Relaxed surfaces of Fe7Ni16B6 (F-43m)

Miller indices refer to the conventional cell with roughly a = 10.4 Å. A slab's termination, or an adsorbate's site, needn't be the most stable one. Unless it was free, the lattice is the bulk crystal's, which may come from another functional.

A (111) slab (12 B, 14 Fe and 32 Ni atoms, net moment 43.1 μB), relaxed in RPBE with the first 39 atoms held:
58
Lattice="7.4804 0 0 -3.7402 6.4782 0 0 0 24.9053" pbc="T T F"
Fe -1.795 3.282 5.809
Fe 1.795 3.282 5.809
Fe 0 6.392 5.809
Ni 1.334 0.77 6.049
Ni 6.147 0.77 6.049
Ni 3.74 4.938 6.049
B 0 2.307 6.49
B -1.742 5.325 6.49
B 1.742 5.325 6.49
Fe 3.74 2.159 6.734
Ni 0 4.319 7.19
Fe 0 0 8.084
Ni -1.264 2.192 8.144
Ni 1.264 2.192 8.144
Ni -2.473 4.288 8.144
Ni 2.473 4.288 8.144
Ni -1.21 6.476 8.144
Ni 1.21 6.476 8.144
Fe 3.74 2.159 9.004
Fe 0 4.319 9.67
B 2.034 1.175 9.804
B 5.446 1.175 9.804
B 3.74 4.129 9.804
Ni 0 1.464 10.211
Ni -2.473 5.746 10.211
Ni 2.473 5.746 10.211
Ni 3.74 0.125 10.478
Ni 1.978 3.177 10.478
Ni 5.502 3.177 10.478
Fe 1.95 1.126 11.928
Fe 5.53 1.126 11.928
Fe 3.74 4.227 11.928
Ni 0 2.857 12.181
Ni -1.266 5.05 12.181
Ni 1.266 5.05 12.181
B 3.74 0.19 12.59
B 2.034 3.144 12.59
B 5.446 3.144 12.59
Fe 0 0 12.724
Ni 3.74 2.159 13.323
Ni 2.482 0.031 14.254
Ni 4.998 0.031 14.254
Ni 1.268 2.134 14.254
Ni 6.213 2.134 14.254
Fe 0 4.319 14.292
Ni 2.526 4.313 14.254
Ni 4.955 4.313 14.254
Fe 0 0 15.102
Fe 3.74 2.159 15.697
B 0 2.034 15.951
B -1.978 5.461 15.951
B 1.978 5.461 15.951
Ni -1.309 3.563 16.347
Ni 1.309 3.563 16.347
Ni 0 5.83 16.347
Ni 1.74 1.004 16.451
Ni 5.741 1.004 16.451
Ni 3.74 4.469 16.451

A (111) slab with H added as an adsorbate (12 B, 14 Fe, 1 H and 32 Ni atoms, net moment 42.7 μB), relaxed in RPBE with the first 39 atoms held:
59
Lattice="7.4804 0 0 -3.7402 6.4782 0 0 0 24.9053" pbc="T T F"
Fe -1.795 3.282 5.809
Fe 1.795 3.282 5.809
Fe 0 6.392 5.809
Ni 1.334 0.77 6.049
Ni 6.147 0.77 6.049
Ni 3.74 4.938 6.049
B 0 2.307 6.49
B -1.742 5.325 6.49
B 1.742 5.325 6.49
Fe 3.74 2.159 6.734
Ni 0 4.319 7.19
Fe 0 0 8.084
Ni -1.264 2.192 8.144
Ni 1.264 2.192 8.144
Ni -2.473 4.288 8.144
Ni 2.473 4.288 8.144
Ni -1.21 6.476 8.144
Ni 1.21 6.476 8.144
Fe 3.74 2.159 9.004
Fe 0 4.319 9.67
B 2.034 1.175 9.804
B 5.446 1.175 9.804
B 3.74 4.129 9.804
Ni 0 1.464 10.211
Ni -2.473 5.746 10.211
Ni 2.473 5.746 10.211
Ni 3.74 0.125 10.478
Ni 1.978 3.177 10.478
Ni 5.502 3.177 10.478
Fe 1.95 1.126 11.928
Fe 5.53 1.126 11.928
Fe 3.74 4.227 11.928
Ni 0 2.857 12.181
Ni -1.266 5.05 12.181
Ni 1.266 5.05 12.181
B 3.74 0.19 12.59
B 2.034 3.144 12.59
B 5.446 3.144 12.59
Fe 0 0 12.724
Ni 3.739 2.16 13.33
Ni 6.213 2.125 14.24
Ni 4.947 4.332 14.224
Ni 2.48 0.034 14.252
Ni 4.992 0.025 14.26
Ni 1.261 2.13 14.252
Fe -0.016 4.31 14.306
Ni 2.516 4.309 14.257
Fe 3.726 6.47 15.106
Fe 3.715 2.12 15.718
B -0.014 2.038 15.937
B -1.991 5.463 15.933
B 1.997 5.463 15.967
Ni 1.29 3.564 16.341
Ni -0.006 5.827 16.336
Ni -1.336 3.559 16.378
Ni 1.711 0.997 16.461
Ni 5.735 1.003 16.468
Ni 3.75 4.431 16.459
H 4.641 3.028 17.067

A (111) slab with H added as an adsorbate (12 B, 14 Fe, 1 H and 32 Ni atoms, net moment 42.7 μB), relaxed in RPBE with the first 39 atoms held:
59
Lattice="7.4804 0 0 -3.7402 6.4782 0 0 0 24.9053" pbc="T T F"
Ni 1.737 1.003 5.952
Ni 5.743 1.003 5.952
Ni 3.74 4.472 5.952
Ni -1.31 3.563 6.058
Ni 1.31 3.563 6.058
Ni 0 5.831 6.058
B 0 2.034 6.451
B -1.979 5.461 6.451
B 1.979 5.461 6.451
Fe 3.74 2.159 6.686
Fe 0 0 7.303
Fe 0 4.319 8.113
Ni 2.481 0.03 8.151
Ni 4.999 0.03 8.151
Ni 1.266 2.134 8.151
Ni 6.214 2.134 8.151
Ni 2.525 4.315 8.151
Ni 4.955 4.315 8.151
Ni 3.74 2.159 9.051
Fe 0 0 9.682
B 3.74 0.19 9.816
B 2.034 3.144 9.816
B 5.446 3.144 9.816
Ni 0 2.857 10.224
Ni -1.266 5.05 10.224
Ni 1.266 5.05 10.224
Fe 1.95 1.126 10.478
Fe 5.53 1.126 10.478
Fe 3.74 4.227 10.478
Ni 3.74 0.125 11.928
Ni 1.978 3.177 11.928
Ni 5.502 3.177 11.928
Ni 0 1.464 12.194
Ni -2.473 5.746 12.194
Ni 2.473 5.746 12.194
B 2.034 1.175 12.601
B 5.446 1.175 12.601
B 3.74 4.129 12.601
Fe 0 4.319 12.735
Fe 3.74 2.16 13.336
Ni 1.261 2.204 14.245
Ni -1.2 6.471 14.244
Fe 0.013 0.007 14.312
Ni 4.959 0.004 14.267
Ni -1.264 2.196 14.258
Ni -2.47 4.286 14.258
Ni 2.482 4.293 14.266
Ni 0.014 4.325 15.227
Fe 3.772 2.177 15.647
B 0.006 2.308 15.904
B -1.735 5.333 15.906
B 1.739 5.326 15.939
Ni 6.178 0.767 16.342
Ni 3.751 4.973 16.338
Ni 1.317 0.76 16.379
Fe -1.789 3.288 16.587
Fe 1.814 3.272 16.572
Fe -0.001 6.412 16.578
H 2.728 1.56 17.046

A (111) slab with OH added as an adsorbate (12 B, 14 Fe, 1 H, 32 Ni and 1 O atoms, net moment 43.8 μB), relaxed in RPBE with the first 39 atoms held:
60
Lattice="7.4804 0 0 -3.7402 6.4782 0 0 0 24.9053" pbc="T T F"
Ni 1.737 1.003 5.952
Ni 5.743 1.003 5.952
Ni 3.74 4.472 5.952
Ni -1.31 3.563 6.058
Ni 1.31 3.563 6.058
Ni 0 5.831 6.058
B 0 2.034 6.451
B -1.979 5.461 6.451
B 1.979 5.461 6.451
Fe 3.74 2.159 6.686
Fe 0 0 7.303
Fe 0 4.319 8.113
Ni 2.481 0.03 8.151
Ni 4.999 0.03 8.151
Ni 1.266 2.134 8.151
Ni 6.214 2.134 8.151
Ni 2.525 4.315 8.151
Ni 4.955 4.315 8.151
Ni 3.74 2.159 9.051
Fe 0 0 9.682
B 3.74 0.19 9.816
B 2.034 3.144 9.816
B 5.446 3.144 9.816
Ni 0 2.857 10.224
Ni -1.266 5.05 10.224
Ni 1.266 5.05 10.224
Fe 1.95 1.126 10.478
Fe 5.53 1.126 10.478
Fe 3.74 4.227 10.478
Ni 3.74 0.125 11.928
Ni 1.978 3.177 11.928
Ni 5.502 3.177 11.928
Ni 0 1.464 12.194
Ni -2.473 5.746 12.194
Ni 2.473 5.746 12.194
B 2.034 1.175 12.601
B 5.446 1.175 12.601
B 3.74 4.129 12.601
Fe 0 4.319 12.735
Fe 3.74 2.159 13.398
Ni 2.541 0.011 14.266
Ni 4.94 0.011 14.265
Ni 1.279 2.195 14.266
Ni 6.201 2.195 14.265
Ni 2.479 4.273 14.265
Ni 5.001 4.273 14.265
Fe 0 0 14.41
Ni 0 4.319 15.021
B 0 2.207 15.839
Fe 3.74 2.159 15.78
B -1.829 5.375 15.839
B 1.828 5.374 15.838
Ni 1.417 0.818 16.384
Ni 6.063 0.817 16.384
Ni 3.74 4.842 16.384
Fe -1.541 3.429 16.738
Fe 1.539 3.43 16.739
Fe 0 6.096 16.739
O -0.001 4.318 18.033
H 0 4.319 19.006

A (111) slab (12 B, 14 Fe and 32 Ni atoms, net moment 43.1 μB), relaxed in RPBE with the first 39 atoms held:
58
Lattice="7.4804 0 0 -3.7402 6.4782 0 0 0 24.9053" pbc="T T F"
Ni 1.737 1.003 5.952
Ni 5.743 1.003 5.952
Ni 3.74 4.472 5.952
Ni -1.31 3.563 6.058
Ni 1.31 3.563 6.058
Ni 0 5.831 6.058
B 0 2.034 6.451
B -1.979 5.461 6.451
B 1.979 5.461 6.451
Fe 3.74 2.159 6.686
Fe 0 0 7.303
Fe 0 4.319 8.113
Ni 2.481 0.03 8.151
Ni 4.999 0.03 8.151
Ni 1.266 2.134 8.151
Ni 6.214 2.134 8.151
Ni 2.525 4.315 8.151
Ni 4.955 4.315 8.151
Ni 3.74 2.159 9.051
Fe 0 0 9.682
B 3.74 0.19 9.816
B 2.034 3.144 9.816
B 5.446 3.144 9.816
Ni 0 2.857 10.224
Ni -1.266 5.05 10.224
Ni 1.266 5.05 10.224
Fe 1.95 1.126 10.478
Fe 5.53 1.126 10.478
Fe 3.74 4.227 10.478
Ni 3.74 0.125 11.928
Ni 1.978 3.177 11.928
Ni 5.502 3.177 11.928
Ni 0 1.464 12.194
Ni -2.473 5.746 12.194
Ni 2.473 5.746 12.194
B 2.034 1.175 12.601
B 5.446 1.175 12.601
B 3.74 4.129 12.601
Fe 0 4.319 12.735
Fe 3.74 2.159 13.33
Fe 0 0 14.314
Ni -1.264 2.192 14.259
Ni 1.264 2.193 14.259
Ni -2.474 4.287 14.259
Ni 2.473 4.287 14.259
Ni -1.209 6.477 14.259
Ni 1.209 6.477 14.259
Ni 0 4.319 15.224
Fe 3.74 2.159 15.621
B 0 2.308 15.913
B -1.741 5.324 15.913
B 1.74 5.324 15.912
Ni 1.33 0.768 16.351
Ni 6.151 0.767 16.351
Ni 3.74 4.943 16.351
Fe -1.809 3.274 16.586
Fe 1.808 3.275 16.587
Fe 0 6.406 16.587
